Relaxed structures from a DFT study of interstitial O at the coincidence interface of Si-terminated CoSi2(111) with Ta-terminated WC-type TaN(0001)

They can include metastable forms and reference structures, such as a clean host or a free molecule. Learned potentials proposed many of the starting structures, and made any amorphous part.

A periodic cell (Co35N36OSi70Ta48), relaxed in r2SCAN with the first 45 atoms held:
190
Lattice="9.3964 3.255 0 -7.5171 6.51 0 -0.1639 0.9145 26.5371" pbc="T T T"
Si 1.687 0.742 0.128
Si -0.131 4.011 0.103
Si 3.576 4.045 0.129
Si 7.318 3.988 0.099
Si -3.946 4.058 0.101
Si -2.024 7.272 0.135
Si 1.707 7.274 0.096
N 1.868 2.199 21.622
N -0.972 2.737 21.575
N 6.531 3.838 21.599
N 3.727 4.382 21.619
N 0.939 4.903 21.608
N -1.88 5.462 21.583
N -4.708 6.033 21.604
N 5.61 6.568 21.572
N -2.832 8.194 21.626
N 2.803 7.103 21.67
N -0.011 7.632 21.677
N 1.852 9.805 21.669
Ta 0.573 3.221 23.025
Ta 5.259 4.99 23.018
Ta -3.072 6.56 23.031
Ta -2.212 3.837 23.082
Ta 8.086 4.396 23.073
Ta 2.438 5.461 23.113
Ta -0.325 5.97 23.085
Ta -5.94 7.055 23.11
Ta 4.397 7.661 23.074
Ta -1.253 8.77 23.114
Ta 3.425 2.756 23.169
Ta 1.547 8.18 23.328
Si 5.187 3.729 25.204
Si 1.699 3.808 25.207
Si 3.328 7.011 25.234
Si -0.369 7.232 25.238
Si -4.138 7.261 25.209
Si 1.672 10.322 25.232
Si -2.219 3.852 25.54
Co -0.35 2.758 25.626
Co -2.204 6.015 25.647
Co 5.301 6.028 25.629
Co -5.937 5.936 25.697
Co 1.456 6.027 25.702
Co -0.284 9.345 25.703
Co 3.421 2.764 26.134
Si -0.198 1.853 1.568
Si -5.833 5.108 1.581
Si -2.064 5.12 1.577
Si 1.677 5.12 1.584
Si 5.437 5.128 1.571
Si -0.186 8.379 1.585
Si 3.557 1.868 1.787
Co -3.951 4.035 2.342
Co -0.203 4.025 2.341
Co 7.315 4.044 2.337
Co 1.68 7.288 2.346
Co 1.646 0.757 2.373
Co 3.559 4.075 2.376
Co -2.043 7.274 2.378
Si -2.084 2.953 3.142
Si 1.665 2.953 3.144
Si 5.445 2.962 3.139
Si -3.957 6.197 3.143
Si -0.181 6.186 3.149
Si 3.558 6.233 3.148
Si 1.65 9.451 3.143
Si 1.648 0.797 4.672
Si -3.989 4.049 4.659
Si -0.239 4.048 4.658
Si 3.521 4.056 4.675
Si 7.289 4.059 4.652
Si -2.103 7.311 4.677
Si 1.645 7.303 4.662
Co -2.119 2.97 5.441
Co 1.636 2.97 5.427
Co 5.41 2.983 5.42
Co -3.983 6.225 5.425
Co -0.236 6.213 5.441
Co 3.522 6.22 5.436
Co 1.645 9.482 5.426
Si -0.244 1.888 6.199
Si 3.525 1.892 6.165
Si -2.117 5.137 6.215
Si 1.639 5.138 6.209
Si 5.399 5.147 6.221
Si -0.236 8.395 6.171
Si 3.528 8.396 6.161
Si -2.171 2.991 7.729
Si 1.584 2.987 7.71
Si 5.381 3.013 7.703
Si -0.271 6.224 7.737
Si 3.498 6.205 7.72
Si -3.989 6.259 7.707
Si 1.621 9.504 7.709
Co 3.541 8.385 8.447
Co -0.314 1.925 8.531
Co 3.496 1.958 8.452
Co -2.148 5.139 8.548
Co 1.608 5.128 8.531
Co -0.279 8.422 8.457
Co 5.365 5.153 8.56
Si -5.896 7.323 9.094
Si 1.625 7.334 9.128
Si -2.175 7.34 9.228
Si -4.011 4.054 9.315
Si -0.275 4.087 9.344
Si 3.482 4.091 9.329
Si 7.231 4.059 9.297
Si 3.42 1.962 10.704
Si -0.342 8.449 10.682
Si 3.538 8.403 10.693
Si -0.309 1.919 10.778
Si -2.206 5.134 10.809
Si 1.607 5.154 10.799
Si 5.346 5.155 10.831
Co -5.95 7.339 11.305
Co 1.623 7.383 11.338
Co -2.316 7.322 11.538
Co 7.155 3.956 11.776
Co -0.267 4.162 11.849
Co 3.445 4.179 11.832
Co -3.929 3.999 11.862
Si -0.357 6.372 11.895
Si 5.208 2.952 12.141
Si -2.063 2.807 12.212
Si 1.646 2.858 12.229
Si -4.268 6.259 12.218
Si 3.446 6.398 12.185
Si 1.712 9.559 12.193
O 0.019 7.465 13.279
Ta 5.343 4.941 14.142
Ta 3.439 2.767 14.301
Ta 8.124 4.375 14.311
Ta -5.96 7.12 14.258
Ta 4.413 7.66 14.345
Ta 0.573 3.299 14.449
Ta -2.19 3.901 14.413
Ta 2.509 5.408 14.364
Ta -3.107 6.567 14.411
Ta 1.607 8.114 14.39
Ta -1.232 8.684 14.356
Ta -0.312 5.921 14.523
N 1.88 2.207 15.808
N 6.571 3.839 15.763
N 3.762 4.368 15.774
N -4.696 6.024 15.812
N 5.62 6.551 15.794
N 2.833 7.071 15.83
N -2.805 8.195 15.828
N 1.878 9.789 15.791
N -0.972 2.738 15.853
N 0.936 4.899 15.909
N -1.874 5.473 15.911
N 0.013 7.625 15.882
Ta 5.317 4.918 17.221
Ta 3.444 2.75 17.255
Ta 0.62 3.278 17.296
Ta -2.207 3.828 17.284
Ta 8.134 4.37 17.254
Ta 2.507 5.46 17.279
Ta -0.314 6.004 17.333
Ta -3.14 6.556 17.285
Ta -5.957 7.087 17.252
Ta 4.377 7.634 17.262
Ta 1.569 8.176 17.291
Ta -1.256 8.724 17.274
N 1.878 2.199 18.72
N -0.956 2.738 18.722
N 6.563 3.838 18.705
N 3.751 4.376 18.71
N 0.942 4.917 18.742
N -1.891 5.463 18.738
N -4.713 6.01 18.717
N 5.62 6.545 18.705
N 2.809 7.093 18.739
N -2.827 8.186 18.726
N 1.869 9.8 18.73
N -0.002 7.643 18.751
Ta 5.305 4.921 20.149
Ta 3.432 2.753 20.184
Ta 0.617 3.287 20.169
Ta -2.209 3.835 20.163
Ta 8.123 4.37 20.172
Ta 2.496 5.467 20.191
Ta -0.317 6.008 20.197
Ta -3.146 6.557 20.169
Ta -5.968 7.092 20.183
Ta 4.366 7.644 20.174
Ta 1.553 8.179 20.235
Ta -1.266 8.72 20.189

A periodic cell (Co35N36OSi70Ta48), relaxed in r2SCAN with the first 45 atoms held:
190
Lattice="9.3964 3.255 0 -7.5171 6.51 0 -0.1639 0.9145 26.5371" pbc="T T T"
Si 1.687 0.742 0.128
Si -0.131 4.011 0.103
Si 3.576 4.045 0.129
Si 7.318 3.988 0.099
Si -3.946 4.058 0.101
Si -2.024 7.272 0.135
Si 1.707 7.274 0.096
N 1.868 2.199 21.622
N -0.972 2.737 21.575
N 6.531 3.838 21.599
N 3.727 4.382 21.619
N 0.939 4.903 21.608
N -1.88 5.462 21.583
N -4.708 6.033 21.604
N 5.61 6.568 21.572
N -2.832 8.194 21.626
N 2.803 7.103 21.67
N -0.011 7.632 21.677
N 1.852 9.805 21.669
Ta 0.573 3.221 23.025
Ta 5.259 4.99 23.018
Ta -3.072 6.56 23.031
Ta -2.212 3.837 23.082
Ta 8.086 4.396 23.073
Ta 2.438 5.461 23.113
Ta -0.325 5.97 23.085
Ta -5.94 7.055 23.11
Ta 4.397 7.661 23.074
Ta -1.253 8.77 23.114
Ta 3.425 2.756 23.169
Ta 1.547 8.18 23.328
Si 5.187 3.729 25.204
Si 1.699 3.808 25.207
Si 3.328 7.011 25.234
Si -0.369 7.232 25.238
Si -4.138 7.261 25.209
Si 1.672 10.322 25.232
Si -2.219 3.852 25.54
Co -0.35 2.758 25.626
Co -2.204 6.015 25.647
Co 5.301 6.028 25.629
Co -5.937 5.936 25.697
Co 1.456 6.027 25.702
Co -0.284 9.345 25.703
Co 3.421 2.764 26.134
Si -0.176 1.811 1.568
Si -2.035 5.078 1.575
Si 1.704 5.075 1.584
Si 5.464 5.084 1.571
Si -0.16 8.336 1.584
Si 3.589 8.324 1.579
Si 3.591 1.806 1.789
Co -3.92 3.988 2.335
Co -0.169 3.975 2.34
Co 7.342 3.992 2.338
Co 1.713 7.236 2.345
Co 1.671 0.707 2.375
Co 3.593 4.016 2.376
Co -2.008 7.222 2.384
Si -2.049 2.897 3.133
Si 1.704 2.893 3.148
Si -3.924 6.141 3.14
Si 3.599 6.174 3.134
Si 1.682 9.39 3.149
Si 5.482 2.899 3.156
Si -0.142 6.128 3.151
Si -3.918 3.95 4.647
Si -0.162 3.942 4.655
Si 3.604 3.934 4.681
Si 7.348 3.945 4.654
Si -5.814 7.189 4.673
Si -2.031 7.196 4.685
Si 1.718 7.191 4.66
Co 1.719 2.845 5.432
Co 5.489 2.85 5.45
Co -2.05 2.859 5.421
Co -3.92 6.117 5.419
Co -0.153 6.105 5.442
Co 3.609 6.104 5.417
Co 1.695 9.352 5.436
Si -0.172 1.765 6.158
Si 3.604 1.764 6.206
Si -2.038 5.022 6.186
Si 1.728 5.016 6.181
Si 5.483 5.015 6.216
Si -0.163 8.259 6.24
Si 3.596 8.273 6.157
Si -2.069 2.823 7.71
Si 1.721 2.805 7.715
Si 5.505 2.822 7.734
Si 3.623 6.045 7.706
Si -3.897 6.091 7.701
Si -0.153 6.064 7.736
Si 1.707 9.281 7.723
Co -0.215 1.701 8.447
Co 3.643 8.202 8.44
Co 3.644 1.745 8.527
Co -2.053 4.984 8.49
Co 1.752 4.977 8.475
Co 5.482 4.973 8.552
Co -0.172 8.214 8.582
Si -5.809 7.144 9.081
Si -0.149 3.883 9.181
Si 1.754 7.145 9.247
Si -3.895 3.88 9.312
Si 3.61 3.892 9.305
Si 7.335 3.86 9.326
Si -2.038 7.118 9.342
Si -0.218 1.681 10.696
Si -2.011 4.913 10.721
Si 1.796 4.956 10.717
Si 3.646 8.216 10.679
Si 3.587 1.696 10.77
Si 5.49 4.95 10.82
Si -0.161 8.168 10.847
Co -5.851 7.154 11.282
Co -0.116 3.856 11.445
Co 1.846 7.201 11.571
Co -3.804 3.839 11.792
Co 7.219 3.763 11.828
Co 3.564 3.936 11.785
Co -2.072 6.959 11.829
Si 0.125 5.994 12.058
Si 3.681 6.126 12.141
Si -1.887 2.679 12.19
Si 1.708 2.663 12.207
Si 5.297 2.711 12.199
Si -4.236 6.068 12.224
Si 1.804 9.438 12.222
O -1.876 5.596 13.336
Ta 5.314 4.944 14.142
Ta 3.429 2.816 14.315
Ta 8.126 4.37 14.341
Ta 2.442 5.481 14.312
Ta -5.962 7.126 14.252
Ta 4.37 7.661 14.296
Ta 0.553 3.328 14.369
Ta -2.233 3.884 14.395
Ta 1.537 8.156 14.397
Ta -1.219 8.737 14.414
Ta -0.329 6.055 14.535
Ta -3.133 6.627 14.476
N 1.853 2.242 15.785
N -0.984 2.768 15.827
N 6.564 3.871 15.797
N 3.742 4.407 15.755
N -4.723 6.037 15.812
N 5.6 6.571 15.773
N 2.802 7.095 15.821
N 1.87 9.815 15.803
N 0.92 4.935 15.872
N -1.916 5.494 15.917
N -0.002 7.656 15.921
N -2.831 8.229 15.864
Ta 5.301 4.942 17.221
Ta 4.359 7.652 17.249
Ta 3.422 2.777 17.258
Ta 0.604 3.308 17.268
Ta -2.223 3.848 17.28
Ta 8.123 4.396 17.262
Ta 2.492 5.481 17.264
Ta -0.328 6.025 17.334
Ta -3.163 6.578 17.306
Ta -5.973 7.113 17.25
Ta 1.557 8.196 17.3
Ta -1.271 8.746 17.294
N 1.862 2.219 18.715
N -0.963 2.757 18.718
N 6.553 3.856 18.711
N 3.738 4.395 18.707
N 0.931 4.93 18.733
N -1.901 5.475 18.739
N -4.729 6.021 18.719
N 5.607 6.561 18.704
N 2.801 7.106 18.735
N -2.841 8.205 18.735
N 1.862 9.816 18.732
N -0.011 7.657 18.761
Ta 5.298 4.93 20.149
Ta 3.424 2.763 20.185
Ta 0.611 3.296 20.163
Ta -2.215 3.842 20.161
Ta 8.118 4.379 20.173
Ta 2.49 5.475 20.187
Ta -0.321 6.015 20.197
Ta -3.152 6.564 20.173
Ta -5.974 7.1 20.183
Ta 4.36 7.651 20.172
Ta 1.549 8.186 20.237
Ta -1.271 8.729 20.195

A periodic cell (Co35N36OSi70Ta48), relaxed in r2SCAN with the first 45 atoms held:
190
Lattice="9.3964 3.255 0 -7.5171 6.51 0 -0.1639 0.9145 26.5371" pbc="T T T"
Si 1.687 0.742 0.128
Si -0.131 4.011 0.103
Si 3.576 4.045 0.129
Si 7.318 3.988 0.099
Si -3.946 4.058 0.101
Si -2.024 7.272 0.135
Si 1.707 7.274 0.096
N 1.868 2.199 21.622
N -0.972 2.737 21.575
N 6.531 3.838 21.599
N 3.727 4.382 21.619
N 0.939 4.903 21.608
N -1.88 5.462 21.583
N -4.708 6.033 21.604
N 5.61 6.568 21.572
N -2.832 8.194 21.626
N 2.803 7.103 21.67
N -0.011 7.632 21.677
N 1.852 9.805 21.669
Ta 0.573 3.221 23.025
Ta 5.259 4.99 23.018
Ta -3.072 6.56 23.031
Ta -2.212 3.837 23.082
Ta 8.086 4.396 23.073
Ta 2.438 5.461 23.113
Ta -0.325 5.97 23.085
Ta -5.94 7.055 23.11
Ta 4.397 7.661 23.074
Ta -1.253 8.77 23.114
Ta 3.425 2.756 23.169
Ta 1.547 8.18 23.328
Si 5.187 3.729 25.204
Si 1.699 3.808 25.207
Si 3.328 7.011 25.234
Si -0.369 7.232 25.238
Si -4.138 7.261 25.209
Si 1.672 10.322 25.232
Si -2.219 3.852 25.54
Co -0.35 2.758 25.626
Co -2.204 6.015 25.647
Co 5.301 6.028 25.629
Co -5.937 5.936 25.697
Co 1.456 6.027 25.702
Co -0.284 9.345 25.703
Co 3.421 2.764 26.134
Si -0.142 1.852 1.57
Si -5.777 5.109 1.581
Si -2.005 5.116 1.575
Si 1.733 5.119 1.582
Si 5.494 5.126 1.569
Si -0.132 8.376 1.583
Si 3.637 1.863 1.789
Co -3.884 4.036 2.336
Co -0.132 4.023 2.342
Co 7.381 4.041 2.338
Co 1.746 7.286 2.345
Co 1.718 0.759 2.371
Co 3.628 4.072 2.375
Co -1.971 7.266 2.385
Si -2.006 2.952 3.133
Si 1.749 2.95 3.144
Si 5.525 2.956 3.146
Si -3.88 6.195 3.147
Si 3.637 6.232 3.135
Si 1.729 9.448 3.143
Si -0.1 6.183 3.154
Si -3.846 4.049 4.651
Si -0.082 4.044 4.658
Si 3.682 4.048 4.675
Si 7.43 4.054 4.654
Si -5.723 7.295 4.673
Si -1.954 7.298 4.686
Si 1.785 7.297 4.66
Co -1.965 2.977 5.425
Co 1.809 2.96 5.426
Co 5.57 2.964 5.43
Co -3.831 6.215 5.434
Co -0.079 6.207 5.45
Co 3.676 6.22 5.415
Co 1.79 9.469 5.429
Si -0.081 1.884 6.149
Si 3.695 1.879 6.195
Si -5.713 5.133 6.17
Si -1.95 5.136 6.23
Si 1.81 5.132 6.197
Si 5.565 5.14 6.188
Si -0.073 8.382 6.211
Si -1.941 3.004 7.719
Si 1.871 2.989 7.712
Si 5.624 2.983 7.713
Si -3.769 6.244 7.718
Si -0.038 6.208 7.741
Si 3.714 6.221 7.697
Si 1.843 9.475 7.716
Co -0.038 1.939 8.434
Co 3.773 1.909 8.507
Co -5.627 5.12 8.463
Co 1.862 5.146 8.504
Co 5.579 5.154 8.495
Co -0.033 8.372 8.53
Co -1.919 5.157 8.574
Si -5.677 7.319 9.1
Si 7.505 4.075 9.164
Si 1.885 7.317 9.25
Si -3.763 4.052 9.324
Si -0.02 4.091 9.304
Si 3.722 4.06 9.302
Si -1.902 7.31 9.341
Si -0.002 1.932 10.676
Si 3.7 1.858 10.742
Si 5.613 5.159 10.731
Si 3.805 8.375 10.71
Si -1.896 5.164 10.846
Si 1.901 5.16 10.763
Si 0.016 8.393 10.771
Co -5.684 7.314 11.317
Co 7.521 4.069 11.407
Co 2.009 7.358 11.585
Co 0.04 4.194 11.703
Co -3.658 3.961 11.849
Co 3.711 4.054 11.767
Co -1.946 7.265 11.925
Si 5.521 2.933 11.998
Si 0.171 6.408 12.14
Si -1.67 2.887 12.18
Si 1.832 2.857 12.206
Si -4.019 6.194 12.22
Si 3.816 6.222 12.158
Si 1.933 9.571 12.202
O 6.55 3.767 13.176
Ta 3.417 2.777 14.311
Ta 5.234 4.949 14.285
Ta 2.406 5.452 14.255
Ta -5.947 7.124 14.266
Ta 4.358 7.671 14.313
Ta 1.53 8.115 14.335
Ta 0.523 3.301 14.373
Ta -2.262 3.869 14.407
Ta 8.107 4.347 14.361
Ta -0.418 5.974 14.453
Ta -3.116 6.553 14.483
Ta -1.263 8.651 14.454
N 1.847 2.219 15.789
N -1.001 2.728 15.829
N 6.531 3.84 15.825
N 3.712 4.386 15.764
N 0.895 4.9 15.847
N -4.742 6.015 15.829
N 5.569 6.556 15.812
N 2.773 7.074 15.793
N 1.85 9.795 15.784
N -1.936 5.451 15.923
N -0.038 7.615 15.88
N -2.843 8.188 15.871
Ta 5.279 4.925 17.249
Ta 3.409 2.755 17.259
Ta 0.592 3.284 17.268
Ta -2.237 3.824 17.287
Ta 8.109 4.371 17.268
Ta 2.468 5.462 17.25
Ta -0.345 5.998 17.311
Ta -3.177 6.552 17.308
Ta -5.99 7.091 17.252
Ta 4.335 7.633 17.257
Ta 1.534 8.173 17.276
Ta -1.286 8.719 17.303
N 1.852 2.204 18.715
N -0.973 2.741 18.72
N 6.543 3.839 18.718
N 3.721 4.38 18.711
N 0.918 4.918 18.723
N -1.907 5.46 18.738
N -4.741 6.007 18.721
N 5.595 6.55 18.712
N 2.783 7.092 18.727
N -2.854 8.187 18.738
N 1.849 9.796 18.729
N -0.019 7.635 18.751
Ta 3.418 2.755 20.186
Ta 0.605 3.289 20.162
Ta -2.22 3.835 20.163
Ta 8.114 4.37 20.175
Ta 5.291 4.922 20.155
Ta 2.483 5.468 20.183
Ta -0.327 6.007 20.191
Ta -3.158 6.555 20.174
Ta -5.981 7.092 20.184
Ta 4.352 7.643 20.174
Ta 1.543 8.177 20.231
Ta -1.276 8.719 20.196

A periodic cell (Co35N36OSi70Ta48), relaxed in r2SCAN with the first 45 atoms held:
190
Lattice="9.3964 3.255 0 -7.5171 6.51 0 -0.1639 0.9145 26.5371" pbc="T T T"
Si 1.687 0.742 0.128
Si -0.131 4.011 0.103
Si 3.576 4.045 0.129
Si 7.318 3.988 0.099
Si -3.946 4.058 0.101
Si -2.024 7.272 0.135
Si 1.707 7.274 0.096
N 1.868 2.199 21.622
N -0.972 2.737 21.575
N 6.531 3.838 21.599
N 3.727 4.382 21.619
N 0.939 4.903 21.608
N -1.88 5.462 21.583
N -4.708 6.033 21.604
N 5.61 6.568 21.572
N -2.832 8.194 21.626
N 2.803 7.103 21.67
N -0.011 7.632 21.677
N 1.852 9.805 21.669
Ta 0.573 3.221 23.025
Ta 5.259 4.99 23.018
Ta -3.072 6.56 23.031
Ta -2.212 3.837 23.082
Ta 8.086 4.396 23.073
Ta 2.438 5.461 23.113
Ta -0.325 5.97 23.085
Ta -5.94 7.055 23.11
Ta 4.397 7.661 23.074
Ta -1.253 8.77 23.114
Ta 3.425 2.756 23.169
Ta 1.547 8.18 23.328
Si 5.187 3.729 25.204
Si 1.699 3.808 25.207
Si 3.328 7.011 25.234
Si -0.369 7.232 25.238
Si -4.138 7.261 25.209
Si 1.672 10.322 25.232
Si -2.219 3.852 25.54
Co -0.35 2.758 25.626
Co -2.204 6.015 25.647
Co 5.301 6.028 25.629
Co -5.937 5.936 25.697
Co 1.456 6.027 25.702
Co -0.284 9.345 25.703
Co 3.421 2.764 26.134
Si -0.182 1.793 1.569
Si -2.043 5.062 1.576
Si 1.698 5.058 1.585
Si 5.459 5.068 1.571
Si -0.168 8.318 1.586
Si 3.581 8.308 1.58
Si 3.58 1.782 1.79
Co -3.929 3.971 2.337
Co -0.175 3.956 2.341
Co 7.335 3.972 2.339
Co 1.704 7.217 2.346
Co 1.662 0.687 2.378
Co 3.587 3.996 2.374
Co -2.018 7.201 2.387
Si -2.057 2.875 3.127
Si 1.697 2.872 3.147
Si 3.589 6.153 3.133
Si 5.472 2.875 3.156
Si -3.936 6.117 3.152
Si -0.152 6.106 3.15
Si 1.673 9.366 3.151
Si -3.94 3.911 4.65
Si -0.179 3.898 4.657
Si 3.591 3.895 4.682
Si 7.334 3.903 4.654
Si -5.829 7.146 4.676
Si -2.052 7.146 4.69
Si 1.7 7.15 4.662
Co -2.072 2.817 5.414
Co 1.708 2.804 5.432
Co 5.475 2.8 5.449
Co -3.946 6.068 5.438
Co -0.172 6.054 5.441
Co 3.588 6.064 5.418
Co 1.681 9.306 5.438
Si -0.189 1.722 6.141
Si 3.588 1.718 6.206
Si -2.062 4.973 6.198
Si 1.71 4.97 6.191
Si 5.46 4.967 6.2
Si -0.181 8.208 6.237
Si 3.574 8.222 6.196
Si 1.702 2.746 7.713
Si 5.485 2.744 7.733
Si -2.095 2.762 7.707
Si -3.946 6.01 7.724
Si -0.186 6.003 7.731
Si 3.59 5.992 7.702
Si 1.69 9.205 7.721
Co -0.234 1.619 8.42
Co 3.614 1.673 8.523
Co -2.083 4.923 8.512
Co 1.719 4.932 8.496
Co 5.445 4.907 8.521
Co 3.578 8.122 8.514
Co -0.177 8.136 8.578
Si -0.178 3.803 9.123
Si -5.829 7.083 9.107
Si -3.937 3.815 9.301
Si 3.561 3.816 9.279
Si 7.3 3.784 9.298
Si -2.051 7.064 9.34
Si 1.703 7.067 9.328
Si -0.21 1.514 10.65
Si 1.734 4.882 10.742
Si 5.379 4.828 10.762
Si -2.083 4.88 10.768
Si -3.93 8.111 10.766
Si -0.178 8.091 10.844
Si 3.572 8.107 10.768
Co -0.129 3.677 11.325
Co -5.822 7.02 11.324
Co -3.872 3.753 11.741
Co 7.184 3.689 11.772
Co 3.516 3.873 11.752
Co -2.003 6.97 11.846
Si -2.072 2.576 11.912
Co 1.704 7.102 11.879
Si -0.083 5.757 12.032
Si 1.743 2.555 12.201
Si 5.253 2.684 12.209
Si -4.089 5.967 12.243
Si 3.639 6.036 12.171
Si 1.767 9.398 12.262
O -0.986 2.893 13.213
Ta 5.305 4.934 14.141
Ta -5.935 7.124 14.248
Ta 3.436 2.811 14.331
Ta 2.438 5.47 14.342
Ta 4.372 7.667 14.293
Ta 0.579 3.373 14.407
Ta -2.266 3.945 14.403
Ta 8.136 4.384 14.353
Ta -0.34 6.111 14.437
Ta -3.088 6.637 14.431
Ta 1.55 8.17 14.445
Ta -1.212 8.734 14.409
N 1.859 2.252 15.791
N -0.975 2.791 15.839
N 6.574 3.881 15.79
N 3.748 4.412 15.774
N -4.716 6.043 15.794
N 5.608 6.582 15.77
N 2.806 7.102 15.837
N 1.868 9.836 15.812
N 0.915 4.954 15.867
N -1.909 5.502 15.894
N 0.001 7.674 15.915
N -2.824 8.239 15.857
Ta 5.308 4.951 17.22
Ta -5.969 7.121 17.248
Ta 3.429 2.784 17.261
Ta 0.61 3.318 17.277
Ta -2.219 3.864 17.276
Ta 8.127 4.407 17.264
Ta 2.496 5.489 17.271
Ta -0.33 6.034 17.311
Ta -3.157 6.584 17.289
Ta 4.363 7.661 17.25
Ta 1.558 8.206 17.309
Ta -1.269 8.755 17.294
N 1.867 2.223 18.718
N -0.962 2.765 18.717
N 6.556 3.863 18.712
N 3.742 4.4 18.709
N 0.929 4.941 18.73
N -1.896 5.483 18.733
N -4.723 6.028 18.713
N 5.611 6.568 18.703
N 2.804 7.113 18.738
N -2.838 8.207 18.732
N 1.864 9.824 18.735
N -0.01 7.658 18.755
Ta 5.3 4.934 20.149
Ta 3.426 2.765 20.185
Ta 0.612 3.3 20.164
Ta -2.213 3.847 20.159
Ta 8.119 4.383 20.174
Ta 2.491 5.479 20.188
Ta -0.321 6.018 20.193
Ta -3.15 6.567 20.169
Ta -5.972 7.103 20.183
Ta 4.362 7.654 20.172
Ta 1.55 8.189 20.238
Ta -1.27 8.731 20.194
